Relaxed point defects in Al2Te2Se (Cc)

Each is one defect in a periodic cell, named by the atoms that it adds and removes. Nearby atoms may have rearranged, and its site needn't be the most stable one. Unless it was free, the lattice is the bulk crystal's, which may come from another functional.

Se in place of one Al atom (Al19Se11Te20, charge +3), relaxed in r2SCAN+rVV10:
50
Lattice="-8.2739 0 -6.841 6.1911 -10.6304 0.0212 -10.2993 -3.5435 6.7774" pbc="T T T"
Se -6.061 -10.04 -4.398
Te -8.293 -6.399 -4.412
Se -6.285 -2.833 -4.292
Te -4.108 -6.408 -4.237
Te -10.124 -2.938 -4.17
Te -1.95 -9.558 -3.839
Al -6.252 -7.874 -3.55
Al -4.363 -3.881 -3.464
Al -4.232 -11.02 -3.353
Al -6.137 -0.712 -3.339
Se -1.954 -8.051 -1.27
Te -10.594 -7.944 -0.977
Se -8.245 -11.244 -0.923
Te 2.272 -7.869 -0.862
Te -6.118 -7.745 -0.889
Se -8.371 -4.322 -0.884
Te -12.327 -4.102 -0.852
Se -1.963 -0.676 -0.909
Te -4.108 -11.536 -0.755
Te -11.96 -10.615 -0.766
Te -16.512 -4.37 -0.764
Te -4.094 -4.334 -0.846
Te 0.037 -4.237 -0.818
Te 0.201 -11.368 -0.69
Al -0.073 -6.811 -0.242
Al -2.024 -10.105 -0.058
Al -14.494 -9.644 -0.08
Al -12.717 -6.575 -0.067
Al -6.406 -3.292 -0.064
Se -12.533 -13.705 0.019
Al -8.271 -13.375 0.013
Al -6.313 -10.256 -0.043
Al -8.199 -6.454 0.037
Al -2.076 -2.876 0.059
Se -4.151 -6.404 2.354
Se -10.253 -10.036 2.472
Te -12.369 -6.317 2.548
Te -8.07 -13.572 2.635
Te -1.804 -10.049 2.566
Te -6.071 -9.79 2.562
Te -6.185 -2.812 2.559
Te -8.163 -6.535 2.656
Se -10.398 -2.856 2.821
Al -2.295 -7.534 3.152
Al -8.288 -11.01 3.291
Al -10.369 -7.871 3.321
Al -4.108 -4.269 3.323
Al -4.009 -11.231 3.4
Al -8.416 -3.965 3.36
Se -6.39 -7.482 5.901

Se in place of one Al atom (Al19Se11Te20, charge +1), relaxed in r2SCAN+rVV10:
50
Lattice="-8.2739 0 -6.841 6.1911 -10.6304 0.0212 -10.2993 -3.5435 6.7774" pbc="T T T"
Se -6.154 -10.028 -4.35
Te -8.228 -6.349 -4.274
Se -6.212 -2.917 -4.327
Te -4.036 -6.485 -4.217
Te -10.173 -2.953 -4.206
Te -2 -9.77 -4.048
Al -6.209 -7.867 -3.475
Al -4.298 -3.946 -3.48
Al -4.268 -11.039 -3.433
Al -6.177 -0.767 -3.435
Se -2.052 -7.738 -0.958
Se -8.265 -11.233 -0.91
Te -10.32 -7.846 -0.861
Se -14.471 -7.638 -0.939
Te -16.364 -4.4 -0.867
Se -8.299 -4.169 -0.899
Se -2.235 -0.662 -0.901
Te -4.091 -11.401 -0.802
Te 0.121 -11.247 -0.768
Te -12.205 -11.021 -0.817
Te 2.12 -7.821 -0.825
Te -6.104 -7.686 -0.827
Te -4.12 -4.319 -0.84
Te -12.278 -4.116 -0.841
Te 0.088 -4.134 -0.797
Al -6.341 -10.216 -0.064
Al -14.483 -9.801 -0.069
Al -0.15 -6.685 -0.07
Al -12.54 -6.644 -0.084
Al -6.369 -3.155 -0.066
Al -14.43 -2.756 -0.054
Al -2.059 -9.885 -0.03
Al -8.26 -6.338 -0.042
Al -2.097 -2.862 0.003
Se -10.287 -10.017 2.469
Se -4.105 -6.463 2.464
Te -8.105 -13.59 2.607
Te -1.896 -10.044 2.612
Te -6.124 -9.859 2.567
Te -8.113 -6.519 2.602
Te -12.332 -6.336 2.556
Se -10.327 -2.936 2.602
Te -6.131 -2.786 2.566
Al -8.368 -11.038 3.312
Al -10.307 -7.857 3.331
Al -2.21 -7.505 3.331
Al -8.367 -3.971 3.326
Al -4.091 -11.358 3.364
Al -4.109 -4.31 3.35
Se -4.345 -13.788 6.726

Se in place of one Al atom (Al19Se11Te20, charge +2, atomic moments summing to 0.6 μB), relaxed in r2SCAN+rVV10:
50
Lattice="-8.2739 0 -6.841 6.1911 -10.6304 0.0212 -10.2993 -3.5435 6.7774" pbc="T T T"
Se -6.1 -10.033 -4.378
Te -8.261 -6.385 -4.364
Se -6.256 -2.854 -4.304
Te -4.08 -6.433 -4.223
Te -10.142 -2.948 -4.181
Te -1.983 -9.643 -3.937
Al -6.231 -7.87 -3.509
Al -4.336 -3.901 -3.477
Al -4.248 -11.029 -3.386
Al -6.161 -0.722 -3.369
Se -1.986 -7.933 -1.161
Se -8.268 -11.226 -0.911
Te -10.408 -7.86 -0.901
Te -6.119 -7.704 -0.858
Se -14.543 -7.562 -0.943
Se -8.319 -4.226 -0.905
Se -2.061 -0.698 -0.912
Te -4.106 -11.475 -0.773
Te -12.126 -10.877 -0.786
Te 2.197 -7.852 -0.85
Te -16.453 -4.384 -0.811
Te -4.103 -4.324 -0.846
Te 0.073 -4.21 -0.813
Te -12.335 -4.107 -0.845
Te 0.167 -11.304 -0.711
Al -0.118 -6.776 -0.172
Al -6.332 -10.226 -0.058
Al -14.492 -9.729 -0.074
Al -12.599 -6.615 -0.077
Al -6.383 -3.22 -0.056
Se -12.562 -13.751 -0.043
Al -8.268 -13.364 0.001
Al -2.047 -10.009 -0.026
Al -8.269 -6.388 -0.031
Al -2.069 -2.898 0.038
Se -4.113 -6.427 2.404
Se -10.268 -10.021 2.46
Te -8.087 -13.577 2.626
Te -1.866 -10.035 2.609
Te -6.1 -9.823 2.563
Te -8.138 -6.525 2.613
Te -12.351 -6.317 2.554
Te -6.16 -2.79 2.572
Se -10.368 -2.908 2.7
Al -8.329 -11.017 3.298
Al -10.338 -7.858 3.318
Al -2.246 -7.501 3.275
Al -4.11 -4.284 3.336
Al -8.394 -3.976 3.328
Al -4.064 -11.305 3.39

Te in place of one Al atom (Al19Se10Te21, charge +3), loosely relaxed in r2SCAN+rVV10:
50
Lattice="-8.2739 0 -6.841 6.1911 -10.6304 0.0212 -10.2993 -3.5435 6.7774" pbc="T T T"
Se -6.234 -3.014 -4.327
Te -2.029 -9.903 -4.204
Te -3.976 -6.599 -4.214
Te -8.247 -6.306 -4.23
Te -10.247 -3.048 -4.212
Se -6.331 -10.153 -3.802
Al -4.321 -4.042 -3.461
Al -6.218 -7.711 -3.357
Al -6.283 -0.89 -3.388
Al -4.138 -11.198 -3.325
Se -7.541 -10.886 -1.812
Te -12.151 -11.277 -0.868
Te -10.316 -7.752 -0.877
Se -1.987 -7.575 -0.916
Se -8.368 -4.119 -0.899
Te 0.017 -3.964 -0.872
Te 0.184 -11.215 -0.758
Te 2.121 -7.777 -0.808
Te -5.972 -7.423 -0.761
Te -4.141 -4.257 -0.814
Te -12.305 -4.101 -0.806
Te -3.881 -11.359 -0.72
Se -2.293 -0.434 -0.643
Al -6.03 -9.973 -0.169
Te -8.469 -13.298 -0.068
Al -14.349 -9.908 -0.088
Al -12.595 -6.708 -0.061
Al -6.425 -3.116 -0.081
Al -1.919 -9.734 -0.043
Al -0.085 -6.561 -0.026
Al -8.28 -6.281 -0.039
Al -2.197 -2.687 -0.02
Se -10.328 -10.092 2.422
Te -6.163 -9.968 2.486
Se -4.189 -6.516 2.509
Te -1.949 -10.031 2.589
Te -8.113 -6.616 2.586
Te -12.386 -6.383 2.552
Se -10.404 -3.038 2.562
Te -6.274 -2.876 2.589
Te -8.126 -13.691 2.728
Al -10.337 -7.899 3.246
Al -4.102 -11.457 3.315
Al -8.417 -11.047 3.335
Al -2.241 -7.502 3.315
Al -4.205 -4.342 3.305
Al -8.495 -4.115 3.327
Se -6.164 -7.766 5.847
Te -8.373 -4.7 6.035
Al -4.308 -13.783 6.764

Te in place of one Al atom (Al19Se10Te21, charge +1), relaxed in r2SCAN+rVV10:
50
Lattice="-8.2739 0 -6.841 6.1911 -10.6304 0.0212 -10.2993 -3.5435 6.7774" pbc="T T T"
Se -6.195 -10.025 -4.357
Te -2.016 -9.861 -4.339
Te -8.226 -6.345 -4.277
Se -6.208 -2.97 -4.3
Te -4.021 -6.505 -4.217
Te -10.154 -2.998 -4.193
Al -4.27 -11.054 -3.546
Al -6.207 -7.864 -3.487
Al -6.197 -0.78 -3.512
Al -4.289 -3.979 -3.449
Se -2.039 -7.68 -0.981
Se -14.462 -7.597 -0.952
Te -4.106 -11.33 -0.889
Se -8.305 -11.242 -0.907
Te -10.289 -7.795 -0.871
Te 0.051 -11.21 -0.837
Te -12.16 -10.82 -0.786
Te 2.143 -7.793 -0.823
Te -6.123 -7.672 -0.84
Te -16.161 -4.544 -0.796
Te -4.19 -4.409 -0.818
Te -12.193 -4.085 -0.799
Se -8.351 -4.081 -0.793
Te 0.072 -4.114 -0.8
Se -2.57 -0.8 -0.808
Al -6.371 -10.206 -0.12
Al -2.092 -9.825 -0.084
Al -14.484 -9.747 -0.061
Al -0.137 -6.67 -0.075
Al -12.525 -6.621 -0.085
Al -6.362 -3.113 -0.066
Al -8.258 -6.286 -0.049
Al -2.168 -2.953 0.022
Al -14.372 -2.755 -0.032
Se -10.289 -10.028 2.477
Te -6.117 -9.906 2.522
Se -4.123 -6.465 2.505
Te -8.091 -13.596 2.628
Te -1.882 -10.046 2.56
Te -8.099 -6.555 2.586
Te -12.335 -6.347 2.559
Te -6.096 -2.76 2.58
Se -10.329 -3.004 3.179
Al -8.37 -11.044 3.316
Al -10.311 -7.865 3.33
Al -2.205 -7.503 3.323
Al -4.052 -11.253 3.446
Al -4.081 -4.308 3.389
Al -8.196 -4.06 3.447
Te -4.367 -13.801 6.297

Te in place of one Al atom (Al19Se10Te21, charge +2, atomic moments summing to 0.6 μB), loosely relaxed in r2SCAN+rVV10:
50
Lattice="-8.2739 0 -6.841 6.1911 -10.6304 0.0212 -10.2993 -3.5435 6.7774" pbc="T T T"
Se -6.209 -2.96 -4.344
Te -2.024 -9.889 -4.233
Te -3.995 -6.567 -4.205
Te -8.241 -6.304 -4.217
Te -10.25 -2.994 -4.222
Se -6.321 -10.114 -3.947
Al -4.322 -4.016 -3.465
Al -4.199 -11.112 -3.379
Al -6.218 -7.776 -3.393
Al -6.236 -0.828 -3.416
Se -7.583 -11.122 -1.646
Se -14.462 -7.717 -0.961
Te -12.216 -11.256 -0.865
Te -10.309 -7.796 -0.868
Se -2.031 -7.626 -0.896
Se -8.341 -4.158 -0.929
Te -3.902 -11.366 -0.761
Te 0.167 -11.23 -0.762
Te 2.091 -7.757 -0.762
Te -6.006 -7.515 -0.773
Te -4.142 -4.287 -0.824
Te -12.218 -4.132 -0.802
Te 0.01 -4.027 -0.838
Se -2.299 -0.46 -0.674
Al -6.079 -10.06 -0.121
Al -14.391 -9.869 -0.073
Al -12.577 -6.712 -0.055
Al -6.414 -3.136 -0.089
Te -8.323 -13.219 -0.05
Al -1.942 -9.781 -0.026
Al -0.15 -6.58 -0.011
Al -8.274 -6.315 -0.048
Al -2.186 -2.711 -0.034
Se -10.3 -10.096 2.443
Te -6.157 -9.92 2.53
Se -4.171 -6.507 2.524
Se -10.376 -2.968 2.461
Te -1.937 -10.035 2.611
Te -8.136 -6.592 2.577
Te -12.365 -6.382 2.561
Te -6.256 -2.878 2.57
Te -8.048 -13.653 2.818
Al -4.111 -11.427 3.324
Al -10.332 -7.912 3.286
Al -2.226 -7.502 3.328
Al -4.175 -4.326 3.313
Al -8.512 -4.077 3.297
Al -8.396 -11.043 3.381
Te -8.434 -4.603 5.926
Al -4.323 -13.775 6.737

Al in place of one Se atom (Al21Se9Te20, charge +1), loosely relaxed in r2SCAN+rVV10:
50
Lattice="-8.2739 0 -6.841 6.1911 -10.6304 0.0212 -10.2993 -3.5435 6.7774" pbc="T T T"
Se -6.244 -9.993 -4.339
Te -2.002 -9.85 -4.277
Te -3.98 -6.509 -4.258
Se -6.189 -2.96 -4.275
Te -8.258 -6.334 -4.22
Te -10.144 -2.919 -4.199
Al -4.288 -10.983 -3.564
Al -6.191 -7.815 -3.511
Al -4.258 -3.969 -3.46
Al -6.213 -0.782 -3.451
Se -8.342 -11.206 -0.937
Te -4.167 -11.194 -0.905
Se -14.448 -7.663 -0.884
Te -6.126 -7.553 -0.853
Se -2.128 -7.593 -0.869
Se -2.102 -0.602 -0.877
Te 0.055 -11.156 -0.778
Te -10.296 -7.859 -0.815
Te 2.05 -7.786 -0.822
Te -16.455 -4.332 -0.844
Te -4.158 -4.273 -0.795
Te 0.078 -4.098 -0.766
Te -12.234 -4.07 -0.653
Se -8.483 -3.966 -0.432
Al -14.422 -9.885 -0.154
Al -6.461 -10.1 -0.124
Al -8.311 -13.343 -0.016
Al -2.099 -9.758 -0.039
Al -12.519 -6.681 -0.033
Al -0.183 -6.622 -0.031
Al -2.095 -2.767 -0.016
Al -8.312 -6.363 0.067
Al -6.298 -3.006 0.095
Al -9.902 -3.148 1.618
Se -10.409 -10.082 2.491
Te -6.224 -9.841 2.501
Te -8.124 -13.579 2.618
Te -2.011 -10.088 2.575
Te -12.267 -6.321 2.601
Te -7.986 -6.805 2.653
Se -4.135 -6.438 2.658
Te -6.129 -2.835 2.728
Al -4.287 -11.538 2.925
Al -8.455 -11.037 3.315
Al -8.356 -4.283 3.325
Al -10.303 -7.933 3.37
Al -2.213 -7.547 3.375
Al -4.003 -4.256 3.446
Te -4.111 -11.33 5.679
Al -4.251 -13.77 6.702

Al in place of one Se atom (Al21Se9Te20, charge +3), loosely relaxed in r2SCAN+rVV10:
50
Lattice="-8.2739 0 -6.841 6.1911 -10.6304 0.0212 -10.2993 -3.5435 6.7774" pbc="T T T"
Se -6.241 -2.968 -4.287
Se -6.238 -10.059 -4.218
Te -2.001 -9.849 -4.222
Te -3.978 -6.532 -4.238
Te -8.272 -6.401 -4.19
Te -10.12 -3.006 -4.194
Al -4.249 -11.084 -3.622
Al -6.174 -7.847 -3.465
Al -4.313 -3.996 -3.47
Al -6.211 -0.803 -3.443
Se -8.332 -11.211 -0.948
Se -14.448 -7.663 -0.904
Te -4.137 -11.191 -0.837
Te 0.114 -11.145 -0.777
Te -10.318 -7.879 -0.813
Te 2.056 -7.818 -0.765
Te -6.104 -7.572 -0.789
Se -2.127 -7.62 -0.844
Te -16.468 -4.305 -0.847
Te -4.151 -4.323 -0.802
Se -2.134 -0.62 -0.822
Te -12.291 -4.084 -0.672
Te 0.105 -4.115 -0.737
Se -8.393 -3.994 -0.645
Al -6.498 -10.102 -0.058
Al -14.45 -9.87 -0.126
Al -2.005 -9.762 0.021
Al -12.529 -6.737 0.026
Al -0.181 -6.641 -0.002
Al -8.335 -6.367 -0.018
Al -6.253 -2.999 0.013
Al -2.091 -2.811 -0.024
Al -8.346 -13.298 0.057
Al -10.144 -2.831 0.753
Se -10.291 -10.022 2.423
Te -1.952 -10.108 2.629
Te -6.152 -9.955 2.554
Te -8.192 -6.548 2.613
Te -12.337 -6.325 2.635
Te -8.119 -13.596 2.656
Se -4.218 -6.47 2.673
Te -6.066 -2.696 2.657
Al -4.144 -11.588 3.078
Al -8.443 -11.057 3.39
Al -10.396 -7.933 3.428
Al -2.269 -7.543 3.388
Al -4.013 -4.285 3.407
Al -8.155 -4.075 3.392
Te -4.08 -11.342 5.766
Al -4.306 -13.781 6.771

Al in place of one Se atom (Al21Se9Te20, charge -1), loosely relaxed in r2SCAN+rVV10:
50
Lattice="-8.2739 0 -6.841 6.1911 -10.6304 0.0212 -10.2993 -3.5435 6.7774" pbc="T T T"
Se -6.173 -10.026 -4.295
Se -6.154 -2.934 -4.272
Te -2.01 -9.897 -4.188
Te -3.981 -6.522 -4.169
Te -8.19 -6.327 -4.236
Te -10.222 -2.972 -4.222
Al -4.229 -3.971 -3.469
Al -4.27 -11.064 -3.435
Al -6.184 -7.857 -3.447
Al -6.153 -0.756 -3.438
Te -12.296 -11.207 -0.882
Se -8.239 -11.193 -0.859
Se -2.062 -7.681 -0.86
Te -12.323 -4.13 -0.945
Se -2.011 -0.558 -0.89
Te -4.104 -11.325 -0.777
Te 0.109 -11.201 -0.769
Te -10.275 -7.806 -0.85
Te 2.107 -7.793 -0.803
Se -14.472 -7.669 -0.834
Te -6.104 -7.633 -0.809
Te -16.456 -4.264 -0.849
Te -4.088 -4.238 -0.825
Te 0.09 -4.109 -0.786
Se -8.351 -4.105 -0.739
Al -12.471 -13.706 -0.062
Al -12.516 -6.642 -0.1
Al -14.454 -2.753 -0.081
Al -6.354 -10.153 0.044
Al -14.403 -9.87 -0.05
Al -2.041 -9.835 0.03
Al -0.14 -6.645 -0.04
Al -6.349 -3.098 -0.029
Al -2.051 -2.724 -0.024
Al -8.261 -6.32 0.056
Al -10.659 -3.267 1.808
Se -4.054 -6.521 2.417
Se -10.332 -10.059 2.537
Te -12.264 -6.33 2.548
Te -8.077 -13.566 2.599
Te -1.934 -10.084 2.641
Te -6.114 -9.802 2.648
Te -6.197 -2.836 2.578
Te -8.007 -6.597 2.668
Al -4.17 -11.69 3.221
Al -8.344 -10.997 3.319
Al -10.221 -7.869 3.325
Al -2.164 -7.544 3.326
Al -4.182 -4.353 3.258
Al -8.631 -3.945 3.273

Al in place of one Se atom (Al21Se9Te20, charge -3), loosely relaxed in r2SCAN+rVV10:
50
Lattice="-8.2739 0 -6.841 6.1911 -10.6304 0.0212 -10.2993 -3.5435 6.7774" pbc="T T T"
Se -6.206 -9.724 -4.735
Te -8.256 -6.172 -4.293
Se -6.161 -2.859 -4.286
Te -4.05 -6.429 -4.187
Te -2.263 -9.948 -4.087
Te -10.364 -2.752 -4.14
Al -6.283 -7.758 -3.52
Al -4.248 -3.898 -3.458
Al -6.316 -0.674 -3.434
Al -4.848 -10.815 -3.099
Se -8.067 -4.379 -1.017
Se -1.979 -0.584 -0.962
Se -8.044 -11.286 -0.924
Te -6.017 -7.817 -0.894
Te 2.105 -7.714 -0.932
Se -14.451 -7.628 -0.857
Te -16.562 -4.157 -0.939
Te -12.33 -4.174 -0.921
Te 0.218 -11.278 -0.772
Te -12.321 -11.161 -0.783
Se -2.068 -7.948 -0.762
Te -10.246 -7.811 -0.818
Te -3.995 -4.29 -0.829
Te 0.039 -4.156 -0.767
Al -5.806 -10.526 -0.558
Al -14.441 -9.822 -0.06
Al -12.49 -6.655 -0.073
Al -0.196 -6.728 -0.063
Al -6.28 -3.184 -0.09
Al -14.469 -2.796 -0.104
Al -12.558 -13.666 0.045
Te -3.7 -12.045 0.016
Al -8.116 -6.463 0.043
Al -2.063 -2.684 0.053
Al -1.943 -10.077 0.273
Al -10.897 -3.027 2.09
Te -6.106 -9.776 2.359
Se -10.349 -10.011 2.53
Se -4.065 -6.516 2.461
Te -6.189 -2.854 2.516
Te -8.222 -13.549 2.577
Te -12.282 -6.289 2.565
Te -8.039 -6.517 2.674
Te -1.821 -10.016 2.887
Al -8.692 -3.791 3.118
Al -8.277 -10.912 3.173
Al -4.2 -11.486 3.293
Al -10.237 -7.828 3.334
Al -4.146 -4.331 3.266
Al -2.135 -7.479 3.36

Al in place of one Se atom (Al21Se9Te20, charge +2, atomic moments summing to 0.4 μB), relaxed in r2SCAN+rVV10:
50
Lattice="-8.2739 0 -6.841 6.1911 -10.6304 0.0212 -10.2993 -3.5435 6.7774" pbc="T T T"
Se -6.199 -2.961 -4.285
Se -6.221 -10.061 -4.239
Te -2.004 -9.865 -4.242
Te -3.979 -6.528 -4.249
Te -8.253 -6.392 -4.206
Te -10.118 -2.991 -4.186
Al -4.25 -11.074 -3.55
Al -6.17 -7.853 -3.484
Al -4.277 -3.988 -3.463
Al -6.203 -0.793 -3.445
Te -16.49 -4.272 -0.958
Se -8.32 -11.203 -0.944
Se -14.45 -7.643 -0.886
Te -4.13 -11.253 -0.803
Te 0.103 -11.159 -0.774
Te -10.301 -7.875 -0.805
Te 2.052 -7.804 -0.796
Te -6.094 -7.58 -0.823
Se -2.132 -7.632 -0.845
Te -4.133 -4.311 -0.801
Se -2.125 -0.616 -0.842
Te 0.103 -4.115 -0.748
Te -12.246 -4.071 -0.638
Se -8.403 -4.005 -0.579
Al -6.466 -10.11 -0.072
Al -14.453 -9.858 -0.132
Al -8.349 -13.326 -0.006
Al -2.033 -9.782 0.009
Al -12.516 -6.708 0.008
Al -0.186 -6.641 -0.021
Al -8.306 -6.382 0.025
Al -6.251 -3.018 0.045
Al -2.079 -2.794 -0.015
Al -10.04 -2.931 1.116
Se -10.382 -10.053 2.475
Te -6.23 -9.84 2.547
Te -8.128 -13.577 2.615
Te -1.982 -10.116 2.624
Te -8.096 -6.624 2.639
Te -12.3 -6.317 2.626
Se -4.169 -6.468 2.68
Te -6.091 -2.784 2.676
Al -4.257 -11.497 3.044
Al -8.391 -4.054 3.199
Al -8.47 -11.042 3.351
Al -10.337 -7.919 3.395
Al -2.23 -7.551 3.394
Al -4.005 -4.28 3.433
Te -4.117 -11.323 5.746
Al -4.282 -13.783 6.738

Al in place of one Se atom (Al21Se9Te20, charge -2, atomic moments summing to 0.3 μB), loosely relaxed in r2SCAN+rVV10:
50
Lattice="-8.2739 0 -6.841 6.1911 -10.6304 0.0212 -10.2993 -3.5435 6.7774" pbc="T T T"
Se -6.216 -9.699 -4.767
Te -8.284 -6.18 -4.286
Se -6.149 -2.859 -4.288
Te -4.046 -6.414 -4.188
Te -10.36 -2.731 -4.15
Te -2.219 -9.932 -4.112
Al -6.285 -7.739 -3.536
Al -4.237 -3.884 -3.446
Al -6.284 -0.684 -3.43
Al -4.822 -10.794 -3.179
Se -8.068 -11.284 -0.971
Se -8.103 -4.382 -0.962
Se -1.988 -0.592 -0.979
Te -6.008 -7.814 -0.909
Te 2.087 -7.729 -0.931
Se -14.455 -7.623 -0.872
Te -16.551 -4.193 -0.925
Te -12.314 -4.173 -0.873
Te 0.204 -11.29 -0.759
Se -2.089 -7.954 -0.771
Te -10.252 -7.833 -0.813
Te -3.999 -4.308 -0.821
Te 0.033 -4.173 -0.759
Te -12.345 -11.147 -0.741
Al -5.828 -10.521 -0.685
Te -3.721 -12.033 -0.106
Al -12.493 -6.671 -0.064
Al -0.215 -6.744 -0.057
Al -6.278 -3.205 -0.084
Al -14.462 -2.785 -0.12
Al -12.566 -13.688 0.023
Al -14.488 -9.804 -0.047
Al -8.118 -6.495 0.03
Al -2.068 -2.692 0.042
Al -1.968 -10.083 0.249
Al -10.505 -2.8 2.187
Te -6.188 -9.755 2.316
Se -10.398 -10.035 2.521
Se -4.083 -6.497 2.511
Te -6.196 -2.873 2.539
Te -8.192 -13.526 2.56
Te -12.262 -6.273 2.564
Te -8.023 -6.633 2.679
Te -1.889 -10.043 2.869
Al -8.328 -10.913 3.185
Al -8.538 -4.049 3.168
Al -4.116 -4.308 3.306
Al -4.321 -11.247 3.415
Al -10.283 -7.867 3.353
Al -2.154 -7.49 3.376

Al in place of one Te atom (Al21Se10Te19, charge +1), relaxed in r2SCAN+rVV10:
50
Lattice="-8.2739 0 -6.841 6.1911 -10.6304 0.0212 -10.2993 -3.5435 6.7774" pbc="T T T"
Te -8.303 -6.291 -4.335
Te -10.115 -2.685 -4.252
Se -6.239 -9.998 -4.227
Te -4.15 -6.407 -4.218
Se -6.3 -2.674 -4.168
Al -4.041 -10.528 -3.578
Al -6.301 -7.814 -3.482
Al -4.422 -3.838 -3.449
Al -1.7 -9.173 -3.287
Al -6.109 -0.467 -3.268
Se -2.068 -7.961 -1.026
Te -4.1 -11.412 -0.894
Te -10.334 -7.846 -0.875
Te 0.013 -4.223 -0.879
Te -12.313 -11.235 -0.787
Se -8.319 -11.234 -0.833
Te 2.09 -7.887 -0.836
Te -6.139 -7.658 -0.83
Te -4.09 -4.335 -0.84
Te -12.266 -4.126 -0.814
Se -8.338 -4.132 -0.753
Se -2.231 -0.55 -0.768
Te -16.51 -4.398 -0.749
Te 0.232 -11.293 -0.568
Al -6.327 -10.227 -0.128
Al -14.509 -9.853 -0.089
Al -12.587 -6.672 -0.149
Al -0.163 -6.747 -0.124
Al -14.449 -2.795 -0.056
Al -2.037 -10.108 0.049
Al -8.305 -6.35 -0.047
Al -6.324 -3.204 -0.014
Al -2.093 -2.766 -0.031
Te -6.134 -9.896 2.529
Te -12.361 -6.45 2.508
Se -4.066 -6.347 2.456
Te -7.872 -13.706 2.591
Se -10.462 -10.455 2.562
Te -8.246 -6.769 2.579
Te -6.129 -2.876 2.636
Te -1.882 -10.043 2.679
Se -10.251 -3.054 2.925
Al -8.309 -11.227 3.282
Al -10.501 -8.128 3.289
Al -2.238 -7.474 3.341
Al -4.073 -11.288 3.411
Al -8.183 -4.247 3.449
Al -3.933 -4.183 3.364
Al -4.307 -13.805 5.418
Se -6.231 -7.703 5.859

Al in place of one Te atom (Al21Se10Te19, charge +3), relaxed in r2SCAN+rVV10:
50
Lattice="-8.2739 0 -6.841 6.1911 -10.6304 0.0212 -10.2993 -3.5435 6.7774" pbc="T T T"
Se -6.026 -9.921 -4.515
Te -8.209 -6.33 -4.266
Se -6.325 -2.675 -4.289
Te -4.038 -6.46 -4.206
Te -10.2 -2.999 -4.244
Al -4.406 -3.815 -3.504
Al -6.196 -7.847 -3.427
Al -6.228 -0.468 -3.401
Al -4.865 -11.388 -3.235
Al -1.268 -8.577 -3.245
Se -8.235 -11.229 -0.966
Se -2.032 -7.765 -0.992
Te -10.326 -7.887 -0.874
Se -14.545 -7.717 -0.901
Te -4.144 -4.312 -0.9
Te -12.337 -4.182 -0.883
Te -12.245 -11.258 -0.782
Te 2.114 -7.878 -0.794
Te -6.121 -7.66 -0.804
Te -16.524 -4.373 -0.834
Se -8.396 -4.13 -0.837
Te 0.052 -4.119 -0.81
Se -2.278 -0.558 -0.784
Te -4.154 -11.431 -0.72
Te 0.144 -11.241 -0.739
Al -14.427 -9.889 -0.089
Al -12.583 -6.714 -0.145
Al -0.072 -6.636 -0.052
Al -8.332 -6.335 -0.083
Al -6.393 -3.187 -0.12
Al -14.489 -2.782 -0.144
Al -2.146 -2.768 -0.082
Al -6.387 -10.175 -0.01
Al -2.033 -9.983 -0.033
Se -4.044 -6.561 2.367
Te -8.016 -13.627 2.535
Se -10.249 -10.23 2.51
Te -12.361 -6.382 2.501
Te -6.119 -2.894 2.528
Te -1.815 -10.089 2.594
Te -6.071 -9.799 2.61
Te -8.19 -6.68 2.556
Se -10.334 -3.012 2.89
Al -2.174 -7.544 3.339
Al -4.107 -4.436 3.318
Al -4.021 -11.272 3.415
Al -8.179 -11.146 3.352
Al -10.427 -7.923 3.352
Al -8.24 -4.156 3.373
Al -4.351 -13.806 5.401

Al in place of one Te atom (Al21Se10Te19, charge +5), loosely relaxed in r2SCAN+rVV10:
50
Lattice="-8.2739 0 -6.841 6.1911 -10.6304 0.0212 -10.2993 -3.5435 6.7774" pbc="T T T"
Al -2.342 -10.085 -6.719
Se -6.24 -9.906 -4.368
Se -6.041 -3.234 -4.28
Te -8.223 -6.253 -4.176
Te -1.837 -10.144 -4.134
Te -3.839 -6.633 -4.098
Te -10.143 -2.765 -4.119
Al -4.315 -10.76 -3.421
Al -6.189 -7.774 -3.426
Al -4.011 -4.126 -3.312
Al -7.623 -1.985 -2.918
Te -0.011 -11.184 -1.073
Al -14.171 -2.519 -1.12
Se -2.037 -0.498 -0.958
Se -14.371 -7.657 -0.882
Te -16.415 -4.036 -0.852
Te -4.166 -11.178 -0.794
Te 2.148 -7.846 -0.792
Te -10.249 -7.706 -0.805
Se -2.042 -7.601 -0.798
Te -6.029 -7.486 -0.801
Te 0.098 -4.072 -0.806
Te -12.046 -3.99 -0.752
Se -8.104 -3.792 -0.832
Te -12.192 -11.127 -0.739
Te -3.968 -4.244 -0.642
Se -8.444 -10.997 -0.506
Al -8.206 -6.138 -0.199
Al -6.376 -10.002 -0.025
Al -12.421 -6.498 0.03
Al -2.013 -2.572 0.047
Al -14.402 -9.941 0.073
Al -2.053 -9.783 0.05
Al -0.098 -6.707 0.075
Al -16.248 -6.521 0.123
Al -6.109 -2.864 0.068
Te -8.002 -6.43 2.487
Se -10.272 -2.912 2.506
Se -10.298 -9.923 2.63
Te -5.969 -9.794 2.618
Se -4.063 -6.535 2.561
Te -1.797 -10.115 2.672
Te -12.335 -6.138 2.655
Te -5.968 -2.813 2.813
Al -10.231 -7.659 3.192
Al -8.368 -3.969 3.263
Al -4.01 -11.396 3.431
Al -2.135 -7.582 3.359
Al -3.908 -4.435 3.471
Al -8.265 -10.412 3.574
